Relaxed surfaces of LiRh2Si2 (P4/mbm)

Miller indices refer to the conventional cell with roughly a = 7.0 Å, c = 2.8 Å. A slab's termination, or an adsorbate's site, needn't be the most stable one. Unless it was free, the lattice is the bulk crystal's, which may come from another functional.

A (211) slab (20 Li, 40 Rh and 40 Si atoms), relaxed in RPBE with the first 34 atoms held:
100
Lattice="8.9887 0 0 3.4236 14.8035 0 0 0 24.7672" pbc="T T F"
Si 8.727 2.082 10.431
Si 10.439 9.484 10.431
Rh 6.229 2.17 10.61
Si 2.615 5.836 10.601
Rh 7.941 9.572 10.61
Si 4.326 13.237 10.601
Li 3.424 1.287 11.341
Li 5.135 8.689 11.341
Rh 0.618 0.404 12.071
Si 5.944 4.14 12.08
Rh 2.33 7.806 12.071
Si 7.656 11.542 12.08
Si 7.109 0.492 12.25
Rh 3.446 4.169 12.278
Si 8.821 7.893 12.25
Rh 5.158 11.57 12.278
Li 9.63 5.31 12.384
Li 11.342 12.711 12.384
Si 1.45 2.726 12.517
Rh 6.825 6.451 12.49
Si 3.162 10.128 12.517
Rh 8.536 13.852 12.49
Rh 7.941 2.813 12.696
Si 4.326 6.479 12.687
Rh 9.652 10.215 12.696
Si 6.038 13.881 12.687
Li 5.135 1.931 13.426
Li 6.847 9.332 13.426
Rh 2.33 1.048 14.157
Si 7.656 4.784 14.166
Rh 4.042 8.449 14.157
Si 9.368 12.185 14.166
Si 8.821 1.135 14.336
Si 10.533 8.537 14.336
Li 8.99 0.027 7.196
Li 6.044 3.911 7.833
Li 7.734 11.324 7.847
Si 2.361 2.896 7.96
Rh 7.81 6.459 8.032
Si 4.087 10.339 8.008
Rh 9.495 13.878 8.031
Si 7.036 13.988 8.027
Si 5.379 6.539 8.074
Si 6.839 1.354 8.223
Si 8.577 8.728 8.23
Rh 8.872 2.781 8.275
Rh 10.538 10.261 8.298
Si 11.495 12.516 8.323
Rh 3.338 5.125 8.425
Si 9.825 5.11 8.357
Rh 4.997 12.62 8.41
Li 3 7.9 8.453
Rh 4.373 1.472 8.584
Rh 6.079 8.864 8.586
Li 1.709 0.666 9.277
Si 5.888 10.891 9.93
Si 4.187 3.47 9.954
Rh 9.633 7.176 10
Rh 11.359 14.588 9.979
Li 7.829 4.643 10.149
Si 7.1 7.244 10.135
Si 8.823 14.654 10.148
Li 9.542 12.056 10.163
Rh 1.681 3.579 10.268
Rh 3.379 11.018 10.273
Rh 6.827 13.193 10.436
Rh 5.109 5.791 10.456
Rh 5.162 4.828 14.312
Rh 6.867 12.229 14.331
Rh 8.59 7.04 14.499
Rh 10.315 14.405 14.495
Si 3.171 3.375 14.632
Li 2.442 5.976 14.618
Si 4.871 10.768 14.62
Li 4.153 13.367 14.604
Rh 9.627 3.443 14.767
Si 6.084 7.149 14.814
Rh 11.324 10.835 14.789
Si 7.806 14.532 14.837
Li 8.562 9.953 15.49
Rh 4.191 1.756 16.182
Rh 5.898 9.148 16.184
Li 7.271 2.719 16.314
Rh 6.933 5.495 16.342
Si 9.435 5.509 16.41
Rh 8.697 12.803 16.357
Si 11.188 12.907 16.445
Rh 8.722 0.359 16.469
Si 1.694 1.892 16.537
Rh 10.388 7.838 16.492
Si 3.431 9.266 16.545
Si 4.892 4.081 16.693
Rh 2.461 4.161 16.735
Si 6.658 11.435 16.741
Rh 4.2 11.545 16.736
Si 6.184 0.28 16.759
Si 7.91 7.724 16.807
Li 4.226 6.709 16.934
Li 5.961 14.099 16.92
Li 10.27 10.593 17.571

A (211) slab (20 Li, 40 Rh and 40 Si atoms), relaxed in RPBE with the first 51 atoms held:
100
Lattice="8.9887 0 0 3.4236 14.8035 0 0 0 24.7672" pbc="T T F"
Li 8.99 0.027 5.946
Li 6.044 3.911 6.583
Li 7.734 11.324 6.597
Si 2.361 2.896 6.71
Si 5.379 6.539 6.824
Rh 7.81 6.459 6.782
Si 4.087 10.339 6.758
Rh 9.495 13.878 6.781
Si 7.036 13.988 6.777
Si 6.839 1.354 6.973
Rh 8.872 2.781 7.025
Si 8.577 8.728 6.98
Rh 10.538 10.261 7.048
Si 9.825 5.11 7.107
Si 11.495 12.516 7.073
Rh 3.338 5.125 7.175
Li 3 7.9 7.203
Rh 4.997 12.62 7.16
Rh 4.373 1.472 7.334
Rh 6.079 8.864 7.336
Li 1.709 0.666 8.027
Si 4.187 3.47 8.704
Si 5.888 10.891 8.68
Rh 11.359 14.588 8.729
Rh 9.633 7.176 8.75
Li 7.829 4.643 8.899
Si 7.1 7.244 8.885
Li 9.542 12.056 8.913
Si 8.823 14.654 8.898
Rh 1.681 3.579 9.018
Rh 3.379 11.018 9.023
Si 8.727 2.082 9.181
Rh 5.109 5.791 9.206
Si 10.439 9.484 9.181
Rh 6.827 13.193 9.186
Rh 6.229 2.17 9.36
Si 2.615 5.836 9.351
Rh 7.941 9.572 9.36
Si 4.326 13.237 9.351
Li 3.424 1.287 10.091
Li 5.135 8.689 10.091
Rh 0.618 0.404 10.821
Si 5.944 4.14 10.83
Rh 2.33 7.806 10.821
Si 7.656 11.542 10.83
Si 7.109 0.492 11
Rh 3.446 4.169 11.028
Si 8.821 7.893 11
Rh 5.158 11.57 11.028
Li 9.63 5.31 11.134
Li 11.342 12.711 11.134
Rh 6.82 6.475 11.241
Rh 8.512 13.884 11.245
Si 3.187 10.137 11.337
Si 1.492 2.73 11.352
Rh 7.976 2.855 11.384
Si 4.331 6.487 11.445
Rh 9.668 10.231 11.406
Si 6.04 13.883 11.453
Li 6.857 9.347 12.201
Li 5.548 2.059 12.624
Si 7.655 4.751 12.948
Rh 4.05 8.435 12.943
Si 9.364 12.168 12.888
Rh 2.333 1.03 12.965
Si 8.781 1.2 13.029
Si 10.54 8.549 13.014
Rh 5.162 4.856 13.071
Rh 6.871 12.234 13.085
Rh 8.609 7.022 13.243
Rh 10.348 14.376 13.223
Li 2.425 5.964 13.345
Li 4.135 13.376 13.329
Si 3.202 3.358 13.391
Si 4.877 10.772 13.376
Rh 9.613 3.442 13.554
Si 6.122 7.16 13.581
Rh 11.306 10.834 13.564
Si 7.836 14.544 13.602
Li 8.591 9.954 14.252
Rh 5.922 9.162 14.941
Rh 4.202 1.752 14.985
Rh 6.971 5.483 15.102
Rh 8.743 12.805 15.09
Rh 8.757 0.416 15.167
Si 9.479 5.551 15.194
Rh 10.427 7.884 15.192
Si 11.228 12.95 15.222
Si 1.711 1.916 15.329
Si 3.462 9.287 15.319
Si 4.949 4.057 15.449
Si 6.239 0.326 15.468
Li 7.514 2.807 15.545
Rh 2.498 4.172 15.481
Si 6.693 11.446 15.497
Rh 4.227 11.563 15.484
Li 4.234 6.697 15.64
Si 7.947 7.727 15.552
Li 5.957 14.093 15.648
Li 10.297 10.621 16.344

A (211) slab with H added as an adsorbate (1 H, 20 Li, 40 Rh and 40 Si atoms), relaxed in RPBE with the first 51 atoms held:
101
Lattice="8.9887 0 0 3.4236 14.8035 0 0 0 24.7672" pbc="T T F"
Li 8.99 0.027 5.946
Li 6.044 3.911 6.583
Li 7.734 11.324 6.597
Si 2.361 2.896 6.71
Si 5.379 6.539 6.824
Rh 7.81 6.459 6.782
Si 4.087 10.339 6.758
Rh 9.495 13.878 6.781
Si 7.036 13.988 6.777
Si 6.839 1.354 6.973
Rh 8.872 2.781 7.025
Si 8.577 8.728 6.98
Rh 10.538 10.261 7.048
Si 9.825 5.11 7.107
Si 11.495 12.516 7.073
Rh 3.338 5.125 7.175
Li 3 7.9 7.203
Rh 4.997 12.62 7.16
Rh 4.373 1.472 7.334
Rh 6.079 8.864 7.336
Li 1.709 0.666 8.027
Si 4.187 3.47 8.704
Si 5.888 10.891 8.68
Rh 11.359 14.588 8.729
Rh 9.633 7.176 8.75
Li 7.829 4.643 8.899
Si 7.1 7.244 8.885
Li 9.542 12.056 8.913
Si 8.823 14.654 8.898
Rh 1.681 3.579 9.018
Rh 3.379 11.018 9.023
Si 8.727 2.082 9.181
Rh 5.109 5.791 9.206
Si 10.439 9.484 9.181
Rh 6.827 13.193 9.186
Rh 6.229 2.17 9.36
Si 2.615 5.836 9.351
Rh 7.941 9.572 9.36
Si 4.326 13.237 9.351
Li 3.424 1.287 10.091
Li 5.135 8.689 10.091
Rh 0.618 0.404 10.821
Si 5.944 4.14 10.83
Rh 2.33 7.806 10.821
Si 7.656 11.542 10.83
Si 7.109 0.492 11
Rh 3.446 4.169 11.028
Si 8.821 7.893 11
Rh 5.158 11.57 11.028
Li 9.63 5.31 11.134
Li 11.342 12.711 11.134
Rh 6.817 6.474 11.244
Rh 8.516 13.88 11.242
Si 3.189 10.133 11.335
Si 1.493 2.73 11.351
Rh 7.983 2.855 11.397
Si 4.328 6.486 11.439
Rh 9.667 10.227 11.409
Si 6.04 13.882 11.449
Li 6.86 9.346 12.207
Li 5.544 2.056 12.614
Si 7.654 4.749 12.945
Rh 4.044 8.427 12.947
Si 9.367 12.166 12.89
Rh 2.331 1.024 12.956
Si 8.784 1.195 13.035
Si 10.538 8.546 13.016
Rh 5.15 4.866 13.083
Rh 6.872 12.236 13.083
Rh 8.606 7.013 13.246
Rh 10.346 14.375 13.223
Li 2.408 5.952 13.32
Li 4.133 13.369 13.326
Si 3.205 3.345 13.374
Si 4.881 10.765 13.375
Rh 9.633 3.444 13.578
Si 6.122 7.158 13.584
Rh 11.311 10.835 13.553
Si 7.838 14.537 13.597
Li 8.595 9.952 14.253
Rh 5.917 9.156 14.945
Rh 4.197 1.735 14.977
Rh 6.982 5.48 15.103
Rh 8.741 12.8 15.09
Rh 8.751 0.409 15.174
Si 9.482 5.541 15.172
Rh 10.41 7.889 15.194
Si 11.224 12.943 15.218
Si 1.702 1.903 15.311
Si 3.453 9.291 15.315
Si 5.029 3.986 15.434
Si 6.241 0.324 15.466
Rh 2.522 4.183 15.481
Si 7.933 7.737 15.548
Si 6.691 11.436 15.488
Rh 4.222 11.561 15.481
Li 4.215 6.686 15.605
Li 5.956 14.08 15.629
Li 7.612 2.823 15.653
Li 10.292 10.62 16.341
H 3.804 4.841 16.472

A (211) slab with H added as an adsorbate (1 H, 20 Li, 40 Rh and 40 Si atoms), relaxed in RPBE with the first 51 atoms held:
101
Lattice="8.9887 0 0 3.4236 14.8035 0 0 0 24.7672" pbc="T T F"
Li 8.99 0.027 5.946
Li 6.044 3.911 6.583
Li 7.734 11.324 6.597
Si 2.361 2.896 6.71
Si 5.379 6.539 6.824
Rh 7.81 6.459 6.782
Si 4.087 10.339 6.758
Rh 9.495 13.878 6.781
Si 7.036 13.988 6.777
Si 6.839 1.354 6.973
Rh 8.872 2.781 7.025
Si 8.577 8.728 6.98
Rh 10.538 10.261 7.048
Si 9.825 5.11 7.107
Si 11.495 12.516 7.073
Rh 3.338 5.125 7.175
Li 3 7.9 7.203
Rh 4.997 12.62 7.16
Rh 4.373 1.472 7.334
Rh 6.079 8.864 7.336
Li 1.709 0.666 8.027
Si 4.187 3.47 8.704
Si 5.888 10.891 8.68
Rh 11.359 14.588 8.729
Rh 9.633 7.176 8.75
Li 7.829 4.643 8.899
Si 7.1 7.244 8.885
Li 9.542 12.056 8.913
Si 8.823 14.654 8.898
Rh 1.681 3.579 9.018
Rh 3.379 11.018 9.023
Si 8.727 2.082 9.181
Rh 5.109 5.791 9.206
Si 10.439 9.484 9.181
Rh 6.827 13.193 9.186
Rh 6.229 2.17 9.36
Si 2.615 5.836 9.351
Rh 7.941 9.572 9.36
Si 4.326 13.237 9.351
Li 3.424 1.287 10.091
Li 5.135 8.689 10.091
Rh 0.618 0.404 10.821
Si 5.944 4.14 10.83
Rh 2.33 7.806 10.821
Si 7.656 11.542 10.83
Si 7.109 0.492 11
Rh 3.446 4.169 11.028
Si 8.821 7.893 11
Rh 5.158 11.57 11.028
Li 9.63 5.31 11.134
Li 11.342 12.711 11.134
Rh 6.837 6.463 11.238
Si 1.497 2.721 11.335
Si 3.175 10.137 11.318
Rh 8.509 13.891 11.25
Rh 7.98 2.854 11.395
Si 4.335 6.486 11.438
Rh 9.655 10.202 11.431
Si 6.038 13.886 11.45
Li 6.863 9.358 12.196
Li 5.521 2.047 12.606
Rh 4.055 8.454 12.919
Si 9.356 12.164 12.887
Rh 2.335 1.03 12.966
Si 8.777 1.176 13.023
Si 7.655 4.751 12.958
Rh 5.16 4.842 13.058
Si 10.571 8.537 13.087
Rh 6.869 12.247 13.084
Rh 10.346 14.368 13.228
Li 2.422 5.952 13.29
Rh 8.591 7.06 13.261
Li 4.145 13.38 13.345
Si 3.188 3.368 13.389
Si 4.893 10.775 13.383
Si 6.099 7.168 13.543
Rh 11.324 10.858 13.533
Rh 9.637 3.41 13.558
Si 7.833 14.555 13.62
Li 8.595 9.937 14.258
Rh 5.927 9.143 14.933
Rh 4.18 1.795 15
Si 9.325 5.429 15.056
Rh 6.897 5.521 15.104
Rh 8.742 12.802 15.091
Rh 8.737 0.443 15.176
Rh 10.501 7.644 15.242
Si 11.231 12.962 15.228
Si 1.712 1.95 15.337
Si 3.451 9.274 15.26
Si 4.949 4.062 15.442
Si 6.221 0.342 15.462
Li 7.493 2.836 15.518
Rh 2.487 4.317 15.463
Si 6.683 11.444 15.485
Rh 4.208 11.548 15.49
Si 7.961 7.707 15.589
Li 5.942 14.105 15.648
Li 4.316 6.726 15.674
H 2.507 6.147 15.871
Li 10.334 10.587 16.314

A (211) slab with S added as an adsorbate (20 Li, 40 Rh, 1 S and 40 Si atoms), relaxed in RPBE with the first 51 atoms held:
101
Lattice="8.9887 0 0 3.4236 14.8035 0 0 0 24.7672" pbc="T T F"
Li 8.99 0.027 5.946
Li 6.044 3.911 6.583
Li 7.734 11.324 6.597
Si 2.361 2.896 6.71
Si 5.379 6.539 6.824
Rh 7.81 6.459 6.782
Si 4.087 10.339 6.758
Rh 9.495 13.878 6.781
Si 7.036 13.988 6.777
Si 6.839 1.354 6.973
Rh 8.872 2.781 7.025
Si 8.577 8.728 6.98
Rh 10.538 10.261 7.048
Si 9.825 5.11 7.107
Si 11.495 12.516 7.073
Rh 3.338 5.125 7.175
Li 3 7.9 7.203
Rh 4.997 12.62 7.16
Rh 4.373 1.472 7.334
Rh 6.079 8.864 7.336
Li 1.709 0.666 8.027
Si 4.187 3.47 8.704
Si 5.888 10.891 8.68
Rh 11.359 14.588 8.729
Rh 9.633 7.176 8.75
Li 7.829 4.643 8.899
Si 7.1 7.244 8.885
Li 9.542 12.056 8.913
Si 8.823 14.654 8.898
Rh 1.681 3.579 9.018
Rh 3.379 11.018 9.023
Si 8.727 2.082 9.181
Rh 5.109 5.791 9.206
Si 10.439 9.484 9.181
Rh 6.827 13.193 9.186
Rh 6.229 2.17 9.36
Si 2.615 5.836 9.351
Rh 7.941 9.572 9.36
Si 4.326 13.237 9.351
Li 3.424 1.287 10.091
Li 5.135 8.689 10.091
Rh 0.618 0.404 10.821
Si 5.944 4.14 10.83
Rh 2.33 7.806 10.821
Si 7.656 11.542 10.83
Si 7.109 0.492 11
Rh 3.446 4.169 11.028
Si 8.821 7.893 11
Rh 5.158 11.57 11.028
Li 9.63 5.31 11.134
Li 11.342 12.711 11.134
Rh 6.81 6.477 11.235
Rh 8.52 13.878 11.24
Si 1.495 2.726 11.34
Si 3.172 10.126 11.334
Rh 7.976 2.849 11.382
Si 4.317 6.495 11.447
Rh 9.676 10.214 11.427
Si 6.05 13.887 11.447
Li 6.9 9.352 12.215
Li 5.573 2.073 12.656
Si 7.635 4.735 12.936
Si 9.376 12.156 12.887
Rh 2.336 1.028 12.959
Si 8.78 1.198 13.03
Rh 4.007 8.434 13.007
Rh 5.135 4.865 13.068
Si 10.518 8.508 13.082
Rh 6.882 12.242 13.089
Rh 8.58 7.004 13.234
Rh 10.347 14.378 13.22
Si 4.872 10.795 13.311
Li 4.141 13.414 13.293
Si 3.201 3.344 13.384
Li 2.41 5.951 13.361
Rh 9.616 3.432 13.545
Si 6.077 7.155 13.563
Rh 11.303 10.791 13.619
Si 7.844 14.537 13.609
Li 8.648 9.967 14.348
Rh 5.99 9.223 14.882
Rh 4.199 1.741 14.989
Rh 6.919 5.454 15.094
Rh 8.788 12.796 15.089
Rh 8.766 0.401 15.166
Si 9.394 5.45 15.151
Si 11.249 12.947 15.19
Si 1.713 1.892 15.325
Rh 10.237 7.735 15.289
Si 3.633 9.445 15.308
Si 4.927 4.045 15.444
Rh 4.331 11.69 15.399
Si 6.244 0.328 15.467
Li 7.524 2.797 15.544
Rh 2.48 4.143 15.474
Si 7.834 7.687 15.517
Si 6.763 11.483 15.527
Li 6.01 14.11 15.669
Li 4.249 6.756 15.858
Li 10.451 10.662 16.534
S 2.691 8.529 17.036

A (211) slab with S added as an adsorbate (20 Li, 40 Rh, 1 S and 40 Si atoms), relaxed in RPBE with the first 51 atoms held:
101
Lattice="8.9887 0 0 3.4236 14.8035 0 0 0 24.7672" pbc="T T F"
Li 8.99 0.027 5.946
Li 6.044 3.911 6.583
Li 7.734 11.324 6.597
Si 2.361 2.896 6.71
Si 5.379 6.539 6.824
Rh 7.81 6.459 6.782
Si 4.087 10.339 6.758
Rh 9.495 13.878 6.781
Si 7.036 13.988 6.777
Si 6.839 1.354 6.973
Rh 8.872 2.781 7.025
Si 8.577 8.728 6.98
Rh 10.538 10.261 7.048
Si 9.825 5.11 7.107
Si 11.495 12.516 7.073
Rh 3.338 5.125 7.175
Li 3 7.9 7.203
Rh 4.997 12.62 7.16
Rh 4.373 1.472 7.334
Rh 6.079 8.864 7.336
Li 1.709 0.666 8.027
Si 4.187 3.47 8.704
Si 5.888 10.891 8.68
Rh 11.359 14.588 8.729
Rh 9.633 7.176 8.75
Li 7.829 4.643 8.899
Si 7.1 7.244 8.885
Li 9.542 12.056 8.913
Si 8.823 14.654 8.898
Rh 1.681 3.579 9.018
Rh 3.379 11.018 9.023
Si 8.727 2.082 9.181
Rh 5.109 5.791 9.206
Si 10.439 9.484 9.181
Rh 6.827 13.193 9.186
Rh 6.229 2.17 9.36
Si 2.615 5.836 9.351
Rh 7.941 9.572 9.36
Si 4.326 13.237 9.351
Li 3.424 1.287 10.091
Li 5.135 8.689 10.091
Rh 0.618 0.404 10.821
Si 5.944 4.14 10.83
Rh 2.33 7.806 10.821
Si 7.656 11.542 10.83
Si 7.109 0.492 11
Rh 3.446 4.169 11.028
Si 8.821 7.893 11
Rh 5.158 11.57 11.028
Li 9.63 5.31 11.134
Li 11.342 12.711 11.134
Rh 6.832 6.467 11.231
Rh 8.507 13.883 11.24
Si 1.472 2.722 11.344
Si 3.188 10.134 11.322
Rh 7.977 2.833 11.41
Si 4.341 6.491 11.442
Rh 9.666 10.227 11.405
Si 6.028 13.893 11.454
Li 6.848 9.343 12.189
Li 5.489 2.034 12.518
Rh 4.051 8.44 12.935
Si 9.351 12.158 12.884
Rh 2.306 1.038 13.012
Si 7.673 4.743 12.956
Si 10.539 8.546 13.015
Si 8.769 1.16 13.109
Rh 5.177 4.859 13.069
Rh 6.846 12.243 13.08
Rh 8.603 7.034 13.24
Rh 10.315 14.37 13.22
Si 3.206 3.382 13.338
Li 2.429 5.998 13.311
Si 4.879 10.764 13.377
Li 4.129 13.376 13.357
Rh 11.312 10.825 13.548
Rh 9.612 3.399 13.601
Si 6.121 7.153 13.577
Si 7.79 14.539 13.587
Li 8.572 9.944 14.225
Rh 4.278 1.81 14.924
Rh 5.914 9.145 14.944
Rh 6.999 5.488 15.103
Rh 8.68 12.779 15.087
Si 9.486 5.548 15.161
Rh 10.426 7.864 15.193
Si 11.133 12.838 15.168
Rh 8.573 0.271 15.283
Si 1.884 2.051 15.327
Si 3.452 9.256 15.313
Rh 2.583 4.29 15.405
Si 6.145 0.267 15.463
Li 7.399 2.749 15.45
Si 5.001 4.109 15.481
Si 6.66 11.426 15.484
Rh 4.192 11.518 15.488
Si 7.948 7.738 15.557
Li 4.285 6.715 15.665
Li 6.066 14.141 15.912
Li 10.224 10.534 16.343
S 1.069 0.978 16.992
